Relaxed structures: C2/m Nb2Se(100) on Ia-3 AgSbF6(110)

4 cells of Nb2Se(100) on 2 of AgSbF6(110), with [001] along [001]; the film is strained by +3.0% and −1.1% in the plane and −0.9% along its normal. The learned potential PET-MAD placed the film on the substrate, for up to three pairs of terminations. DFT then relaxed up to 6 Å on each side of the interface, with the rest of the substrate held and the rest of the film rigid, and the same atoms of each slab alone.

The interface (24 Ag, 144 F, 64 Nb, 24 Sb and 32 Se atoms), relaxed in r2SCAN+rVV10:
288
Lattice="5.5353 7.8281 0 -11.0706 7.8281 0 0 0 48" pbc="T T F"
F -8.235 5.85 6.853
F 0.068 5.85 6.853
F -2.769 2.807 7.226
F -5.537 10.635 7.226
F -6.1 7.981 7.632
F 2.203 7.981 7.632
F -2.181 5.532 8.329
F -4.948 13.36 8.329
F -1.092 1.082 8.54
F -0.118 3.686 8.461
F -3.859 8.91 8.54
F -2.886 11.514 8.461
Sb -0.299 5.569 8.662
Sb -5.694 9.495 8.697
Sb 2.609 9.495 8.697
Sb -3.066 13.397 8.662
Ag -4.464 6.223 8.89
Ag 3.839 6.223 8.89
F -7.523 9.976 8.928
F 0.78 9.976 8.928
F -8.717 7.453 8.97
F -0.414 7.453 8.97
F -6.737 5.628 9.107
F 1.566 5.628 9.107
Ag 1.137 1.671 9.208
Ag -1.631 9.499 9.208
F -2.42 3.04 9.913
F -5.188 10.868 9.913
F -5.807 8.304 10.211
F 2.496 8.304 10.211
F -0.65 5.326 10.527
F -2.899 7.194 10.476
F -3.418 13.154 10.527
F -5.667 15.022 10.476
F 1.642 3.366 10.82
F -1.126 11.194 10.82
F -4.444 4.896 11.037
F -7.212 12.724 11.037
F -0.569 1.706 11.64
F -3.337 9.534 11.64
F -9.278 8.326 11.877
F -0.975 8.326 11.877
F -7.175 10.257 11.988
F 1.128 10.257 11.988
Ag -1.694 3.871 12.122
Ag -4.461 11.7 12.122
Sb -5.553 3.933 12.252
Sb 2.75 3.933 12.252
Sb -2.773 7.825 12.264
Sb 5.53 7.825 12.264
Ag -6.902 7.89 12.341
Ag 1.401 7.89 12.341
F -6.66 5.456 12.487
F 1.643 5.456 12.487
F -4.574 7.327 12.613
F 3.729 7.327 12.613
F -2.227 6.107 12.859
F -4.995 13.935 12.859
F 1.643 2.943 13.443
F -1.125 10.771 13.443
F -4.411 4.458 13.689
F -7.178 12.286 13.689
F -2.227 2.294 13.851
F -4.995 10.122 13.851
F 0.138 0.622 14.047
F -2.63 8.45 14.047
F -8.165 7.113 14.209
F 0.138 7.113 14.209
F -0.54 4.487 14.456
F -3.308 12.315 14.456
F -7.338 9.721 15.04
F 0.965 9.721 15.04
F -5.397 7.922 15.286
F 2.906 7.922 15.286
F -6.5 5.316 15.398
F 1.803 5.316 15.398
Sb -2.768 1.957 15.644
Ag 1.384 1.957 15.644
Sb -8.303 5.871 15.644
Ag -4.152 5.871 15.644
Sb 0 5.871 15.644
Ag 4.152 5.871 15.644
Sb -5.535 9.785 15.644
Ag -1.384 9.785 15.644
F -1.803 6.427 15.89
F -4.57 14.255 15.89
F -2.906 3.82 16.002
F -5.673 11.649 16.002
F -0.965 2.021 16.248
F -3.733 9.85 16.248
F -7.763 7.255 16.832
F 0.54 7.255 16.832
F -0.138 4.629 17.079
F -2.905 12.457 17.079
F -8.441 11.12 17.241
F -0.138 11.12 17.241
F -6.076 9.448 17.437
F 2.227 9.448 17.437
F -3.892 7.284 17.599
F 4.411 7.284 17.599
F -9.946 8.799 17.845
F -1.643 8.799 17.845
F -6.076 5.635 18.43
F 2.227 5.635 18.43
F -3.733 4.405 18.676
F -6.5 12.233 18.676
F -1.643 6.314 18.787
F -4.411 14.142 18.787
Sb 0 0 19.034
Sb -5.535 3.914 19.034
Ag -1.384 3.914 19.034
Sb 2.768 3.914 19.034
Ag -6.919 7.828 19.034
Sb -2.768 7.828 19.034
Ag 1.384 7.828 19.034
Ag -4.152 11.742 19.034
F -1.125 1.514 19.28
F -3.892 9.343 19.28
F 0.965 3.423 19.392
F -1.803 11.251 19.392
F -7.763 10.021 19.638
F 0.54 10.021 19.638
F -3.892 6.858 20.222
F 4.411 6.858 20.222
F -9.946 8.372 20.468
F -1.643 8.372 20.468
F -7.763 6.208 20.631
F 0.54 6.208 20.631
F -5.397 4.536 20.826
F 2.906 4.536 20.826
F -2.63 3.199 20.989
F -5.397 11.027 20.989
F -6.075 8.401 21.235
F 2.227 8.401 21.235
F -1.885 5.813 21.762
F -4.53 13.649 21.915
F 0.072 3.995 21.998
F -0.922 1.474 22.071
Ag -1.3 10.006 22.125
F -3.735 9.256 22.239
F -2.541 11.955 22.252
Sb -2.718 1.945 22.407
Ag 1.421 2.058 22.394
Sb -0.09 5.84 22.382
Ag 4.148 6.055 22.384
Sb -5.546 9.802 22.442
Sb -8.263 6.003 22.465
Ag -4.107 5.636 22.639
F 0.977 10.107 22.625
F -7.335 10.423 22.635
F -0.261 7.694 22.793
F -8.489 7.852 22.757
F 1.703 5.929 23.03
F -6.461 6.224 22.956
F -2.333 3.328 23.617
F -4.991 11.199 23.608
F 2.838 8.475 23.828
F -5.565 15.434 23.846
F -5.492 4.146 23.931
F -5.787 8.646 23.898
F -0.644 5.477 24.14
F -3.18 13.504 24.314
F -3.392 7.364 24.446
F 1.93 3.33 24.5
F -1.779 9.521 24.574
F -7.184 13.072 24.576
Ag 0.972 7.57 25.103
F 0.949 9.851 25.337
F -0.624 1.994 25.503
Sb 5.257 7.936 25.75
F -9.442 8.359 25.739
Sb 2.909 4.207 25.839
Sb -2.728 8.443 25.833
Sb 0.042 11.489 25.835
F -3.762 4.543 25.879
F -4.145 9.702 25.85
F -6.808 10.736 25.927
F 1.522 5.505 25.98
F -1.246 7.283 26.061
Ag -3.959 12.179 26.307
F -3.706 7.345 27.095
F 1.909 3.196 27.157
Ag -2.035 3.41 27.193
Ag -7.783 7.554 27.221
F -1.949 9.524 27.185
F -7.255 13.05 27.154
F -2.097 12.717 27.686
F -4.626 14.417 27.717
F 3.594 8.708 27.753
F 0.869 10.655 27.751
F 0.505 1.302 28.24
F -5.079 5.298 28.244
Se 1.289 5.409 29.331
Se -1.452 7.372 29.341
Se -4.242 9.351 29.35
Nb 1.526 2.783 29.369
Nb -6.885 5.767 29.44
Nb -3.989 6.722 29.358
Se -6.997 11.247 29.384
Nb -1.293 1.795 29.465
Nb -3.979 3.778 29.493
Nb -1.27 4.754 29.476
Nb -9.568 7.602 29.489
Nb -6.77 8.641 29.501
Se 4.489 6.997 30.134
Se 1.753 9.023 30.137
Se -1.036 10.961 30.128
Se -3.801 12.897 30.161
Nb 3.126 5.051 31.253
Nb 0.371 7.027 31.258
Nb -2.396 8.988 31.253
Nb -5.176 10.93 31.282
Nb 0.311 4 31.584
Nb -2.461 5.978 31.59
Nb -5.211 7.906 31.591
Nb -8.01 9.869 31.6
Nb 0.297 1.079 31.777
Nb -2.451 3.068 31.807
Nb -5.234 5.013 31.771
Nb -7.997 6.964 31.804
Nb 3.064 7.927 32.132
Nb 0.287 9.889 32.133
Nb -2.463 11.835 32.14
Nb -5.256 13.792 32.147
Se 1.657 5.91 33.224
Se -1.106 7.87 33.226
Se -3.87 9.82 33.233
Se -6.656 11.777 33.237
Nb -0.909 2.334 33.991
Nb 1.884 3.258 33.964
Nb -3.677 4.292 33.991
Nb -0.884 5.215 33.964
Nb -6.445 6.248 33.991
Nb -3.652 7.172 33.964
Nb -9.212 8.206 33.991
Nb -6.419 9.129 33.964
Se 4.852 7.537 34.119
Se 2.084 9.494 34.119
Se -0.684 11.451 34.119
Se -3.452 13.408 34.119
Se 2.876 4.673 36.213
Se 0.109 6.63 36.213
Se -2.659 8.587 36.213
Se -5.427 10.544 36.213
Nb 0.336 4.007 36.343
Nb -2.432 5.963 36.343
Nb -5.199 7.92 36.343
Nb -7.967 9.877 36.343
Nb 0.305 1.123 36.375
Nb -2.462 3.08 36.375
Nb -5.23 5.037 36.375
Nb -7.998 6.994 36.375
Se 3.305 8.264 37.148
Se 0.538 10.221 37.148
Se -2.23 12.178 37.148
Se -4.998 14.135 37.148
Nb 1.919 6.268 38.187
Nb -0.849 8.225 38.187
Nb -3.617 10.182 38.187
Nb -6.384 12.139 38.187
Nb 1.884 3.285 38.474
Nb -0.884 5.242 38.474
Nb -3.652 7.199 38.474
Nb -6.419 9.156 38.474
Nb -0.896 2.321 38.747
Nb -3.664 4.277 38.747
Nb -6.432 6.234 38.747
Nb -9.199 8.192 38.747
Nb 4.618 7.174 39.15
Nb 1.85 9.131 39.15
Nb -0.918 11.088 39.15
Nb -3.685 13.045 39.15
Se 3.234 5.193 40.259
Se 0.466 7.15 40.259
Se -2.301 9.107 40.259
Se -5.069 11.064 40.259
Nb 0.654 4.479 40.604
Nb -2.114 6.436 40.604
Nb -4.881 8.393 40.604
Nb -7.649 10.35 40.604
Nb 0.744 1.68 40.917
Nb -2.024 3.637 40.917
Nb -4.791 5.594 40.917
Nb -7.559 7.551 40.917
Se 3.704 8.806 41.105
Se 0.937 10.763 41.105
Se -1.831 12.72 41.105
Se -4.599 14.677 41.105

The strained slab of C2/m Nb2Se(100) alone (64 Nb and 32 Se atoms), relaxed in r2SCAN+rVV10:
96
Lattice="5.5353 7.8281 0 -11.0706 7.8281 0 0 0 25.6" pbc="T T F"
Se 1.323 5.473 6.872
Se -1.445 7.43 6.872
Se -4.213 9.387 6.872
Se -6.98 11.344 6.871
Nb 1.525 2.828 7.067
Nb -1.243 4.785 7.067
Nb -4.011 6.742 7.067
Nb -6.778 8.698 7.067
Nb -1.141 1.999 7.338
Nb -3.908 3.956 7.338
Nb -6.676 5.913 7.338
Nb -9.444 7.87 7.338
Se 4.561 7.133 7.705
Se 1.793 9.09 7.705
Se -0.975 11.047 7.705
Se -3.742 13.004 7.705
Nb 3.174 5.149 8.835
Nb 0.407 7.106 8.835
Nb -2.361 9.063 8.835
Nb -5.129 11.02 8.835
Nb 0.356 4.097 9.216
Nb -2.412 6.054 9.216
Nb -5.18 8.011 9.216
Nb -7.947 9.968 9.216
Nb 0.36 1.196 9.455
Nb -2.407 3.153 9.455
Nb -5.175 5.11 9.455
Nb -7.942 7.067 9.455
Nb 3.083 7.981 9.747
Nb 0.316 9.938 9.748
Nb -2.452 11.895 9.747
Nb -5.22 13.852 9.748
Se 1.69 5.979 10.821
Se -1.077 7.936 10.821
Se -3.845 9.893 10.821
Se -6.613 11.851 10.821
Nb -0.875 2.405 11.622
Nb 1.918 3.328 11.595
Nb -3.643 4.362 11.622
Nb -0.85 5.285 11.595
Nb -6.41 6.319 11.622
Nb -3.617 7.242 11.595
Nb -9.178 8.276 11.622
Nb -6.385 9.199 11.595
Se 4.886 7.607 11.75
Se 2.118 9.564 11.75
Se -0.65 11.521 11.75
Se -3.417 13.478 11.75
Se 2.91 4.744 13.844
Se 0.143 6.701 13.844
Se -2.625 8.658 13.844
Se -5.393 10.615 13.844
Nb 0.339 1.193 14.006
Nb -2.428 3.15 14.006
Nb 0.37 4.077 13.974
Nb -5.196 5.107 14.006
Nb -2.398 6.034 13.974
Nb -7.964 7.064 14.006
Nb -5.165 7.991 13.974
Nb -7.933 9.948 13.974
Se 3.34 8.334 14.779
Se 0.572 10.291 14.779
Se -2.196 12.248 14.779
Se -4.963 14.205 14.779
Nb 1.953 6.338 15.818
Nb -0.815 8.295 15.818
Nb -3.582 10.252 15.818
Nb -6.35 12.209 15.818
Nb 1.918 3.355 16.105
Nb -0.85 5.312 16.105
Nb -3.617 7.269 16.105
Nb -6.385 9.226 16.105
Nb -0.862 2.391 16.378
Nb -3.63 4.348 16.378
Nb -6.398 6.305 16.378
Nb -9.165 8.262 16.378
Nb 4.652 7.244 16.78
Nb 1.884 9.201 16.78
Nb -0.883 11.158 16.78
Nb -3.651 13.115 16.78
Se 3.268 5.263 17.89
Se 0.501 7.22 17.89
Se -2.267 9.177 17.89
Se -5.035 11.134 17.89
Nb 0.688 4.549 18.235
Nb -2.079 6.506 18.235
Nb -4.847 8.463 18.235
Nb -7.615 10.42 18.235
Nb 0.778 1.751 18.548
Nb -1.99 3.708 18.548
Nb -4.757 5.665 18.548
Nb -7.525 7.622 18.548
Se 3.739 8.877 18.736
Se 0.971 10.834 18.736
Se -1.797 12.791 18.736
Se -4.564 14.748 18.736
